Relaxed structures from a DFT study of an O vacancy near the interface of amorphous Al2O3 on amorphous InGaZn4O7

They can include metastable forms and reference structures, such as a clean host or a free molecule. Learned potentials proposed many of the starting structures, and made any amorphous part.

A periodic cell (Al52Ga11In11O154Zn44, charge +2), relaxed in r2SCAN:
272
Lattice="11 0 0 0 11 0 0 0 25.5228" pbc="T T T"
Al 3.608 1.311 0.061
Zn 3.561 4.374 0.07
Zn 0.534 1.275 0.155
O 5.583 3.906 0.206
O 8.523 7.657 0.247
Zn 4.899 9.161 0.207
Al 10.694 4.522 0.296
Zn 2.205 6.935 0.398
Zn 10.517 7.899 0.374
Ga 6.67 0.418 0.545
In 7.519 5.564 0.605
O 6.86 9.581 0.638
O 3.164 8.847 0.785
Zn 8.676 2.165 1.478
O 2.839 5.505 1.451
O 3.988 1.833 1.707
O 10.481 1.506 1.829
O 7.846 3.811 2.09
O 10.766 4.414 2.074
O 0.908 7.649 2.063
In 7.832 8.423 2.145
O 6.89 1.258 2.152
In 5.746 3.121 2.277
O 7.555 6.405 2.539
Zn 2.389 8.955 2.622
Zn 1.09 5.736 2.687
Zn 3.912 6.33 2.756
Zn 10.779 10.889 2.823
O 9.583 9.345 2.875
Ga 3.071 0.971 3.091
O 1.706 10.696 3.075
Zn 0.335 2.775 3.158
O 4.947 4.849 3.272
In 8.909 4.832 3.596
O 3.801 7.976 3.644
O 6.983 9.551 3.644
Zn 10.688 7.915 3.654
O 2.191 2.467 3.806
O 4.428 0.01 3.865
Zn 6.33 0.621 3.927
O 10.39 6.108 4.315
O 5.583 2.538 4.396
O 2.162 5.514 4.399
Zn 5.306 8.967 4.508
Ga 8.652 9.99 4.589
O 10.212 3.306 4.723
In 3.502 3.811 4.721
Zn 5.897 5.76 4.698
O 10.262 0.104 4.791
O 0.986 8.42 5.012
Zn 2.64 7.354 5.179
Zn 1.001 10.364 5.347
O 7.694 0.373 5.406
O 7.734 5.198 5.364
O 9.055 8.371 5.432
In 0.469 4.827 5.633
O 6.214 7.412 5.632
Zn 4.297 0.523 5.751
Zn 9.463 1.619 5.887
O 4.776 4.713 6.05
Ga 7.941 6.986 6.081
O 2.454 0.283 6.226
In 6.466 3.272 6.236
O 5.088 9.799 6.238
O 1.928 3.631 6.623
In 10.704 8.011 6.754
O 3.264 7.793 6.922
Zn 1.554 1.716 7.037
Zn 6.648 10.835 6.981
O 5.404 1.492 7.058
O 8.199 2.48 7.134
O 0.535 6.155 7.328
Zn 5.306 8.234 7.364
O 0.721 9.621 7.462
Zn 2.771 9.648 7.494
O 10.726 1.56 7.559
O 8.845 7.139 7.734
Zn 4.688 5.169 7.936
Zn 2.313 6.787 8.234
O 6.21 4.025 8.267
O 6.752 9.587 8.444
Zn 9.712 2.927 8.518
Ga 1.996 3.871 8.512
Zn 4.251 1.224 8.607
O 5.615 6.766 8.571
Zn 0.05 10.965 8.678
Zn 7.012 2.345 8.807
O 2.57 2.154 8.887
Zn 10.231 5.76 8.937
O 3.856 10.335 8.948
O 3.13 5.168 9.103
Zn 7.2 5.565 9.062
O 8.79 4.511 9.32
O 0.402 4.067 9.374
In 8.325 8.578 9.371
O 9.553 10.213 9.697
O 2.279 7.802 9.807
O 5.722 1.385 9.958
O 8.586 2.071 10.066
Zn 5.674 10.25 10.099
O 10.394 7.19 10.231
O 1.172 0.021 10.279
Zn 5.485 7.294 10.427
O 7.502 7.039 10.489
In 2.832 9.634 10.718
Ga 8.571 0.407 10.833
In 2.166 1.733 10.999
Ga 1.04 7.303 11.045
Ga 8.444 3.687 11.123
Zn 3.454 5.131 11.235
O 7.269 10.219 11.246
O 6.615 3.949 11.302
O 4.745 8.857 11.262
Ga 5.425 2.508 11.385
Zn 0.425 4.416 11.356
O 3.72 3.215 11.487
Zn 10.802 10.05 11.453
O 3.51 0.339 11.804
O 9.625 4.95 11.83
Zn 8.985 6.929 11.787
O 1.692 5.805 12.011
O 4.926 6.146 11.958
O 1.19 8.84 12.047
O 0.717 2.687 12.149
O 9.738 0.444 12.233
O 9.417 8.65 12.636
Zn 6.468 5.319 12.77
O 8.443 2.666 12.864
Zn 4.729 7.848 13.003
Zn 7.761 9.575 13.021
O 5.662 1.623 13.095
Ga 10.182 2.018 13.156
Al 4.143 0.539 13.409
O 8.008 6.226 13.608
Zn 0.013 8.584 13.702
Zn 9.668 5.269 13.8
O 2.997 7.536 13.868
Al 1.992 6.08 14.018
Ga 7.11 2.43 14.106
Zn 1.585 2.679 14.145
Zn 4.309 3.285 14.052
O 6.349 8.313 14.089
O 2.709 4.434 14.204
O 0.204 6.66 14.21
O 3.219 1.677 14.276
O 6.175 4.077 14.316
O 4.228 9.978 14.311
O 0.236 1.23 14.39
O 10.494 3.695 14.387
O 7.21 10.633 14.577
O 1.236 9.615 14.843
Al 2.858 8.92 14.938
Al 7.572 7.306 14.971
Al 5.789 9.753 15.229
Al 0.364 10.994 15.55
O 7.799 1.884 15.744
O 9.051 7.813 15.836
O 9.71 10.411 15.943
Al 8.127 0.175 15.955
Al 5.883 4.768 16.049
O 4.338 5.699 15.995
O 1.805 6.011 15.972
Al 0.162 6.706 16.043
O 4.582 3.25 16.143
Al 10.739 3.756 16.107
Al 2.947 4.444 16.129
O 1.479 3.255 16.244
O 6.828 6.358 16.232
O 5.324 0.155 16.515
O 10.084 5.401 16.567
O 3.188 8.409 16.586
O 6.359 8.883 16.677
O 7.377 4.135 16.974
Al 9.725 8.96 16.969
O 0.884 0.527 17.064
Al 4.821 1.773 17.077
O 0.321 8.18 17.067
O 9.84 2.839 17.241
Al 3.502 6.497 17.396
Al 1.596 1.994 17.515
Al 7.947 2.513 17.516
Al 8.522 5.364 17.517
O 7.728 0.006 17.707
Al 6.416 7.449 17.788
Al 1.912 8.64 17.812
O 3.265 1.527 17.913
O 3.055 4.729 17.915
Al 6.068 10.229 17.933
O 6.149 2.311 18.19
O 5.012 6.558 18.433
O 7.772 6.59 18.568
O 2.407 7.192 18.625
O 9.464 9.414 18.676
O 2.185 10.019 18.835
O 1.077 2.927 18.924
O 8.766 1.887 19.1
Al 10.178 3.056 19.097
O 9.162 4.562 19.078
O 5.987 8.818 19.066
Al 8.931 0.125 19.23
Al 3.296 0.331 19.218
O 5.057 0.113 19.262
Al 2.491 4.17 19.456
Al 5.719 3.087 19.694
O 6.436 4.675 20.047
O 3.92 3.093 20.083
O 1.13 5.271 20.077
Al 8.168 5.598 20.133
Al 5.177 5.919 20.07
Al 9.976 8.486 20.078
O 0.704 8.384 20.176
O 10.664 0.224 20.277
Al 2.005 6.945 20.33
Al 1.173 10.117 20.416
O 9.315 6.97 20.483
Al 5.026 8.629 20.546
O 3.561 5.566 20.641
O 7.748 10.801 20.561
Al 6.084 0.333 20.746
O 2.451 0.397 20.789
O 10.509 3 20.956
O 3.3 8.327 20.983
O 5.875 2.035 21.118
O 5.84 7.149 21.19
Al 0.575 4.318 21.417
O 5.303 9.997 21.61
Al 10.73 1.396 21.678
O 9.486 9.168 21.676
Al 4.231 2.607 21.82
O 8.35 5.48 22.018
O 2.197 3.721 22.051
O 1.821 6.622 22.149
Al 9.018 7.224 22.205
Al 8.357 10.466 22.242
O 0.945 10.036 22.374
Al 3.273 5.313 22.501
Al 2.342 0.288 22.574
O 9.236 1.081 22.572
Al 2.955 8.043 22.748
O 3.961 1.126 22.791
O 4.706 4.052 22.806
O 1.072 1.582 22.941
O 6.816 0.312 23.047
O 10.793 4.787 22.956
Al 5.936 7.188 23.072
O 7.626 7.81 23.054
O 4.188 6.801 23.166
Al 8.98 4.496 23.288
O 10.418 7.465 23.297
Al 10.565 9.289 23.341
Al 5.071 10.597 23.302
O 7.535 3.331 23.418
O 3.261 9.817 23.491
Al 7.897 1.617 23.59
Al 0.81 6.326 23.658
Al 1.679 3.222 23.773
O 8.889 9.879 23.927
Al 6.02 4.177 23.978
O 5.76 8.857 24.044
O 2.275 5.058 24.1
O 1.923 7.841 24.25
O 6.451 5.861 24.275
Al 7.661 8.778 24.563
O 3.074 2.717 24.767
Al 2.061 9.549 24.98
O 5.024 0.286 25.144
O 0.419 3.107 25.083
O 9.084 4.657 25.075
O 0.248 9.546 25.062
O 8.025 1.392 25.317
O 0.31 6.123 25.43
O 2.17 0.288 25.499

A periodic cell (Al52Ga11In11O154Zn44), relaxed in r2SCAN:
272
Lattice="11 0 0 0 11 0 0 0 25.5228" pbc="T T T"
Al 3.621 1.341 0.034
Zn 3.575 4.39 0.071
Zn 0.556 1.33 0.184
O 5.573 3.919 0.171
O 8.56 7.68 0.22
Al 10.66 4.586 0.356
Zn 2.302 6.962 0.352
Zn 5.075 8.326 0.444
Ga 6.621 0.434 0.527
Zn 10.543 7.9 0.45
In 7.459 5.698 0.637
O 7.045 9.68 0.601
O 3.16 8.857 0.761
Zn 8.64 2.183 1.44
O 2.999 5.596 1.448
O 3.968 1.871 1.688
O 10.464 1.524 1.839
O 6.856 1.299 2.128
O 7.833 3.835 2.067
O 0.874 7.616 2.124
In 7.805 8.46 2.133
O 10.8 4.522 2.156
Zn 4.651 6.597 2.164
In 5.746 3.174 2.263
Zn 1.372 5.712 2.565
O 7.937 6.441 2.59
Zn 2.462 8.892 2.609
Zn 10.758 10.86 2.783
O 9.597 9.293 2.968
Ga 3.069 0.974 3.053
O 1.711 10.662 3.063
Zn 0.329 2.796 3.165
O 4.949 4.955 3.211
In 8.911 4.816 3.608
O 3.862 7.872 3.603
Zn 10.687 7.786 3.673
O 7.003 9.598 3.657
O 4.412 0.004 3.835
O 2.178 2.468 3.777
Zn 6.315 0.624 3.878
O 5.488 2.563 4.362
O 1.976 5.487 4.432
Zn 5.314 8.931 4.436
In 3.49 3.905 4.571
Ga 8.675 10.03 4.616
O 10.208 3.366 4.713
Zn 5.822 5.797 4.726
O 10.305 0.164 4.77
O 9.956 6.318 4.864
O 1.017 8.407 4.983
Zn 2.705 7.295 5.084
Zn 1.082 10.37 5.168
O 7.606 5.02 5.309
O 7.697 0.459 5.357
O 6.399 7.403 5.572
Zn 4.304 0.517 5.715
In 0.394 4.851 5.711
O 8.989 8.645 5.786
Zn 9.451 1.614 5.894
Ga 8.168 6.876 5.898
O 4.681 4.735 6.024
O 2.453 0.255 6.203
In 6.454 3.281 6.175
O 5.116 9.772 6.186
O 1.835 3.609 6.657
In 10.777 8.014 6.708
O 3.309 7.744 6.858
Zn 6.67 10.832 6.92
O 5.408 1.483 7.026
Zn 1.538 1.688 7.007
O 8.202 2.486 7.137
Zn 5.397 8.176 7.245
O 0.585 6.178 7.395
Zn 2.831 9.607 7.434
O 10.72 1.512 7.576
O 0.816 9.519 7.581
O 8.807 6.922 7.717
Zn 4.681 5.167 7.914
O 6.228 4.053 8.201
Zn 2.365 6.806 8.224
O 6.785 9.627 8.426
Zn 9.707 2.892 8.524
Ga 1.986 3.855 8.512
O 5.622 6.772 8.534
Zn 4.25 1.214 8.568
Zn 0.064 10.91 8.666
Zn 7 2.368 8.774
O 2.575 2.139 8.893
Zn 7.29 5.628 8.857
Zn 10.251 5.735 8.931
O 3.877 10.323 8.925
O 3.138 5.139 9.108
In 8.373 8.521 9.173
O 8.79 4.491 9.329
O 0.405 4.037 9.405
O 9.532 10.168 9.698
O 5.704 1.411 9.925
O 2.375 7.737 9.855
O 8.573 2.06 10.063
Zn 5.704 10.242 10.067
O 10.433 7.166 10.231
O 1.178 0.003 10.281
O 7.538 7.084 10.421
Zn 5.528 7.293 10.393
In 2.852 9.627 10.684
Ga 8.562 0.393 10.821
In 2.167 1.725 10.988
Ga 1.077 7.279 11.042
Ga 8.431 3.694 11.096
Zn 3.473 5.132 11.197
O 4.77 8.853 11.245
O 6.609 3.923 11.333
O 7.185 10.363 11.34
Ga 5.421 2.49 11.379
Zn 0.418 4.413 11.367
Zn 10.794 10.014 11.418
O 3.721 3.211 11.521
Zn 8.984 6.954 11.736
O 3.507 0.329 11.806
O 9.613 4.953 11.829
O 4.942 6.152 11.937
O 1.704 5.785 12.033
O 1.192 8.824 12.035
O 9.767 0.439 12.197
O 0.727 2.68 12.16
O 9.397 8.654 12.643
Zn 6.469 5.314 12.764
O 8.451 2.661 12.873
Zn 4.733 7.853 12.976
Zn 7.737 9.586 13.019
O 5.644 1.634 13.116
Ga 10.181 2.003 13.133
Al 4.134 0.538 13.411
O 8.001 6.235 13.604
Zn 0.011 8.584 13.682
Zn 9.662 5.28 13.787
O 3.007 7.535 13.87
Zn 4.304 3.277 14.031
Al 1.998 6.076 14.011
Ga 7.111 2.433 14.106
Zn 1.573 2.686 14.143
O 6.336 8.32 14.104
O 2.713 4.432 14.218
O 0.212 6.669 14.217
O 3.199 1.669 14.28
O 6.177 4.081 14.324
O 4.226 9.987 14.329
O 0.204 1.247 14.411
O 10.512 3.724 14.391
O 7.201 10.635 14.603
O 1.232 9.621 14.828
Al 2.855 8.922 14.935
Al 7.569 7.31 14.967
Al 5.782 9.756 15.256
Al 0.361 10.994 15.547
O 7.789 1.89 15.756
O 9.045 7.818 15.839
Al 8.12 0.182 15.972
Al 5.885 4.774 16.049
O 4.336 5.694 16.002
O 1.812 6.011 15.979
Al 0.173 6.711 16.047
O 9.706 10.419 15.953
O 4.579 3.245 16.141
Al 10.744 3.764 16.111
Al 2.952 4.435 16.132
O 6.817 6.369 16.229
O 1.482 3.249 16.252
O 5.312 0.153 16.559
O 10.094 5.411 16.585
O 3.18 8.418 16.585
O 6.362 8.897 16.703
O 7.38 4.146 16.98
Al 9.723 8.963 16.969
O 0.904 0.52 17.055
Al 4.821 1.782 17.092
O 0.325 8.191 17.066
O 9.838 2.85 17.245
Al 3.495 6.489 17.399
Al 1.606 1.988 17.524
Al 7.943 2.522 17.526
Al 8.53 5.366 17.533
O 7.725 0.02 17.723
Al 6.41 7.453 17.795
Al 1.916 8.655 17.825
O 3.275 1.528 17.938
O 3.052 4.722 17.921
Al 6.068 10.245 17.985
O 6.146 2.321 18.2
O 5.01 6.549 18.432
O 7.768 6.592 18.571
O 2.404 7.194 18.621
O 9.461 9.423 18.671
O 2.204 10.032 18.847
O 1.079 2.926 18.922
O 8.763 1.899 19.106
Al 10.182 3.063 19.105
O 9.161 4.569 19.09
O 5.974 8.812 19.08
Al 8.919 0.135 19.248
Al 3.315 0.342 19.259
O 5.072 0.114 19.353
Al 2.493 4.172 19.473
Al 5.725 3.076 19.72
O 3.923 3.09 20.097
O 6.44 4.673 20.053
O 1.121 5.277 20.07
Al 5.179 5.916 20.074
Al 9.984 8.492 20.066
Al 8.17 5.608 20.151
O 0.711 8.401 20.155
O 10.656 0.243 20.269
Al 2.007 6.95 20.33
Al 1.165 10.137 20.426
O 9.321 6.98 20.473
O 3.556 5.567 20.632
Al 5.025 8.63 20.567
O 7.738 10.79 20.567
O 2.426 0.421 20.8
Al 6.087 0.325 20.899
O 10.517 3.015 20.95
O 3.293 8.326 20.973
O 5.884 2.055 21.155
O 5.842 7.142 21.188
Al 0.564 4.343 21.429
Al 10.728 1.414 21.683
O 9.505 9.169 21.654
O 5.293 9.945 21.692
Al 4.226 2.616 21.843
O 8.362 5.523 22.029
O 2.183 3.744 22.052
O 1.815 6.626 22.138
Al 9.012 7.276 22.198
Al 8.385 10.456 22.241
O 0.93 10.065 22.371
O 9.223 1.098 22.543
Al 3.271 5.327 22.505
Al 2.335 0.314 22.594
Al 2.953 8.061 22.744
O 3.943 1.138 22.782
O 4.702 4.071 22.803
O 6.82 0.296 22.998
O 1.049 1.614 22.959
O 10.786 4.79 22.976
O 7.615 7.917 23.02
Al 5.95 7.215 23.082
O 4.191 6.821 23.157
Al 8.957 4.555 23.339
O 10.418 7.473 23.288
O 7.551 3.348 23.401
Al 10.597 9.293 23.38
Al 5.055 10.517 23.422
O 3.242 9.83 23.485
Al 7.886 1.626 23.57
Al 0.812 6.348 23.669
Al 1.645 3.269 23.791
O 8.943 9.909 23.911
Al 6.034 4.19 23.966
O 2.274 5.089 24.093
O 6.513 5.86 24.188
O 1.915 7.857 24.22
O 5.73 8.815 24.163
Al 7.697 8.836 24.587
O 3.042 2.749 24.764
Al 2.102 9.569 25.004
O 5.045 0.4 25.084
O 0.404 3.171 25.138
O 9.059 4.729 25.119
O 0.278 9.537 25.093
O 7.998 1.418 25.29
O 0.347 6.145 25.447
O 2.169 0.327 25.48

A periodic cell (Al52Ga11In11O154Zn44, charge +1, net moment 1 μB), relaxed in r2SCAN:
272
Lattice="11 0 0 0 11 0 0 0 25.5228" pbc="T T T"
Al 3.612 1.324 0.048
Zn 3.591 4.375 0.064
Zn 0.55 1.317 0.201
O 5.588 3.909 0.19
O 8.546 7.681 0.248
Al 10.681 4.573 0.349
Zn 2.298 6.927 0.304
Zn 10.547 7.9 0.444
Zn 4.989 8.794 0.356
Ga 6.623 0.425 0.537
In 7.498 5.623 0.622
O 6.906 9.61 0.636
O 3.139 8.854 0.777
O 2.994 5.597 1.433
Zn 8.647 2.158 1.465
O 3.974 1.855 1.695
O 10.466 1.523 1.852
O 6.863 1.283 2.135
O 7.838 3.817 2.067
O 10.79 4.528 2.148
O 0.863 7.617 2.122
In 7.838 8.446 2.158
In 5.734 3.156 2.287
Zn 4.471 6.564 2.323
Zn 1.342 5.719 2.567
O 7.756 6.414 2.575
Zn 2.397 8.908 2.636
Zn 10.785 10.875 2.83
O 9.604 9.306 2.962
O 1.715 10.677 3.049
Ga 3.068 0.97 3.074
Zn 0.329 2.801 3.171
O 4.933 4.925 3.246
In 8.885 4.814 3.612
O 3.846 7.915 3.604
Zn 10.685 7.803 3.692
O 7.006 9.588 3.653
O 2.18 2.477 3.773
O 4.427 10.996 3.832
Zn 6.323 0.624 3.893
O 5.501 2.549 4.38
O 1.981 5.5 4.42
Zn 5.319 8.953 4.466
In 3.46 3.888 4.641
Ga 8.673 10.036 4.622
O 10.203 3.368 4.71
O 10.297 0.165 4.789
Zn 5.826 5.787 4.751
O 9.944 6.3 4.81
O 1.01 8.398 4.992
Zn 2.683 7.301 5.105
O 7.608 5.027 5.325
Zn 1.017 10.352 5.336
O 7.69 0.449 5.369
O 6.394 7.41 5.575
Zn 4.328 0.547 5.708
In 0.386 4.86 5.7
O 9.009 8.623 5.742
Zn 9.459 1.624 5.904
Ga 8.163 6.884 5.911
O 4.691 4.731 6.045
O 2.483 0.294 6.189
In 6.464 3.277 6.194
O 5.097 9.782 6.209
O 1.864 3.633 6.634
In 10.763 8.011 6.75
O 3.323 7.755 6.854
Zn 6.668 10.834 6.942
O 5.423 1.486 7.039
Zn 1.565 1.709 7.015
O 8.212 2.486 7.141
Zn 5.427 8.184 7.269
O 0.595 6.177 7.381
Zn 2.89 9.632 7.411
O 0.812 9.608 7.458
O 10.742 1.538 7.564
O 8.849 6.957 7.71
Zn 4.69 5.158 7.937
O 6.231 4.043 8.217
Zn 2.385 6.806 8.214
O 6.788 9.596 8.416
Zn 9.722 2.902 8.528
Ga 1.992 3.873 8.505
O 5.631 6.765 8.542
Zn 4.261 1.23 8.583
Zn 0.081 10.932 8.659
Zn 7.016 2.365 8.79
O 2.583 2.158 8.883
Zn 7.279 5.613 8.904
Zn 10.25 5.739 8.935
O 3.887 10.338 8.929
O 3.139 5.155 9.113
In 8.381 8.527 9.224
O 8.794 4.493 9.329
O 0.408 4.049 9.391
O 9.556 10.18 9.677
O 2.324 7.784 9.81
O 5.721 1.403 9.934
O 8.59 2.062 10.062
Zn 5.705 10.239 10.066
O 10.42 7.186 10.218
O 1.187 0.012 10.269
O 7.538 7.067 10.432
Zn 5.531 7.291 10.401
In 2.856 9.634 10.686
Ga 8.577 0.391 10.812
In 2.174 1.731 10.986
Ga 1.068 7.293 11.03
Ga 8.44 3.692 11.105
Zn 3.474 5.13 11.215
O 4.767 8.85 11.241
O 6.617 3.928 11.323
O 7.226 10.306 11.293
Ga 5.43 2.492 11.381
Zn 0.427 4.415 11.363
Zn 10.81 10.029 11.423
O 3.728 3.211 11.509
O 3.512 0.334 11.802
O 9.624 4.956 11.825
Zn 8.988 6.947 11.752
O 4.945 6.151 11.939
O 1.705 5.799 12.014
O 1.2 8.831 12.032
O 9.767 0.439 12.198
O 0.729 2.682 12.151
O 9.411 8.653 12.635
Zn 6.473 5.313 12.764
O 8.454 2.662 12.868
Zn 4.736 7.852 12.979
Zn 7.752 9.583 13.012
O 5.655 1.627 13.108
Ga 10.187 2.006 13.134
Al 4.139 0.539 13.408
O 8.008 6.231 13.601
Zn 0.02 8.584 13.68
Zn 9.669 5.275 13.787
O 3.009 7.536 13.866
Zn 4.308 3.28 14.035
Al 1.999 6.08 14.01
Ga 7.115 2.431 14.103
Zn 1.579 2.684 14.14
O 6.346 8.317 14.094
O 2.714 4.435 14.208
O 0.212 6.666 14.21
O 3.209 1.672 14.277
O 6.18 4.078 14.319
O 4.23 9.983 14.318
O 0.217 1.24 14.4
O 10.511 3.713 14.385
O 7.211 10.633 14.589
O 1.238 9.617 14.83
Al 2.861 8.921 14.933
Al 7.575 7.308 14.964
Al 5.789 9.754 15.238
Al 0.364 10.992 15.544
O 7.794 1.887 15.751
O 9.051 7.814 15.838
Al 8.126 0.179 15.963
Al 5.886 4.771 16.046
O 4.341 5.699 15.997
O 1.812 6.015 15.973
Al 0.168 6.711 16.041
O 9.71 10.416 15.951
O 4.58 3.249 16.14
Al 10.743 3.761 16.105
Al 2.952 4.442 16.125
O 1.483 3.254 16.246
O 6.828 6.363 16.229
O 5.319 0.155 16.537
O 10.092 5.407 16.575
O 3.186 8.416 16.584
O 6.359 8.891 16.689
O 7.379 4.141 16.978
Al 9.725 8.961 16.97
O 0.902 0.52 17.054
Al 4.821 1.779 17.082
O 0.324 8.188 17.066
O 9.841 2.844 17.241
Al 3.498 6.497 17.393
Al 1.603 1.99 17.514
Al 7.945 2.518 17.52
Al 8.527 5.367 17.52
O 7.726 0.013 17.715
Al 6.414 7.451 17.788
Al 1.915 8.652 17.815
O 3.272 1.529 17.927
O 3.055 4.729 17.913
Al 6.067 10.238 17.957
O 6.146 2.316 18.197
O 5.01 6.558 18.432
O 7.769 6.589 18.57
O 2.403 7.195 18.621
O 9.463 9.418 18.675
O 2.192 10.026 18.845
O 1.08 2.925 18.92
O 8.766 1.893 19.102
Al 10.181 3.059 19.098
O 9.164 4.566 19.082
O 5.985 8.817 19.074
Al 8.922 0.131 19.238
Al 3.302 0.339 19.241
O 5.061 0.113 19.31
Al 2.492 4.168 19.454
Al 5.72 3.084 19.707
O 3.918 3.095 20.09
O 6.438 4.676 20.052
O 1.131 5.268 20.075
Al 8.171 5.6 20.139
Al 5.18 5.922 20.07
Al 9.978 8.492 20.076
O 0.705 8.393 20.177
O 10.656 0.232 20.276
Al 2.008 6.946 20.327
Al 1.165 10.129 20.424
O 9.312 6.977 20.479
O 3.562 5.572 20.639
Al 5.028 8.633 20.555
O 7.74 10.799 20.566
Al 6.081 0.332 20.823
O 2.434 0.412 20.798
O 10.516 3.004 20.953
O 3.297 8.329 20.973
O 5.873 2.049 21.139
O 5.841 7.148 21.192
Al 0.58 4.32 21.423
Al 10.727 1.403 21.684
O 9.489 9.167 21.672
O 5.295 9.974 21.653
Al 4.221 2.619 21.834
O 8.365 5.495 22.027
O 2.202 3.733 22.063
O 1.819 6.622 22.141
Al 9.011 7.247 22.201
Al 8.365 10.463 22.244
O 0.926 10.063 22.382
Al 3.276 5.325 22.502
Al 2.332 0.31 22.589
O 9.228 1.088 22.563
Al 2.954 8.06 22.736
O 3.949 1.137 22.791
O 4.71 4.066 22.808
O 6.812 0.307 23.024
O 1.054 1.611 22.957
O 10.804 4.777 22.971
O 7.621 7.854 23.046
Al 5.941 7.202 23.078
O 4.186 6.818 23.166
Al 8.982 4.521 23.317
O 10.413 7.464 23.291
O 7.554 3.339 23.423
Al 10.572 9.29 23.368
Al 5.055 10.566 23.364
O 3.247 9.829 23.483
Al 7.89 1.617 23.587
Al 0.806 6.339 23.655
Al 1.657 3.255 23.794
O 8.905 9.894 23.926
Al 6.034 4.184 23.973
O 2.283 5.085 24.103
O 5.744 8.838 24.095
O 6.479 5.863 24.241
O 1.911 7.864 24.216
Al 7.677 8.8 24.579
O 3.058 2.735 24.768
Al 2.071 9.568 24.984
O 5.021 0.329 25.117
O 0.424 3.157 25.145
O 9.085 4.706 25.1
O 0.256 9.535 25.086
O 8.006 1.383 25.308
O 0.347 6.142 25.441
O 2.159 0.315 25.478
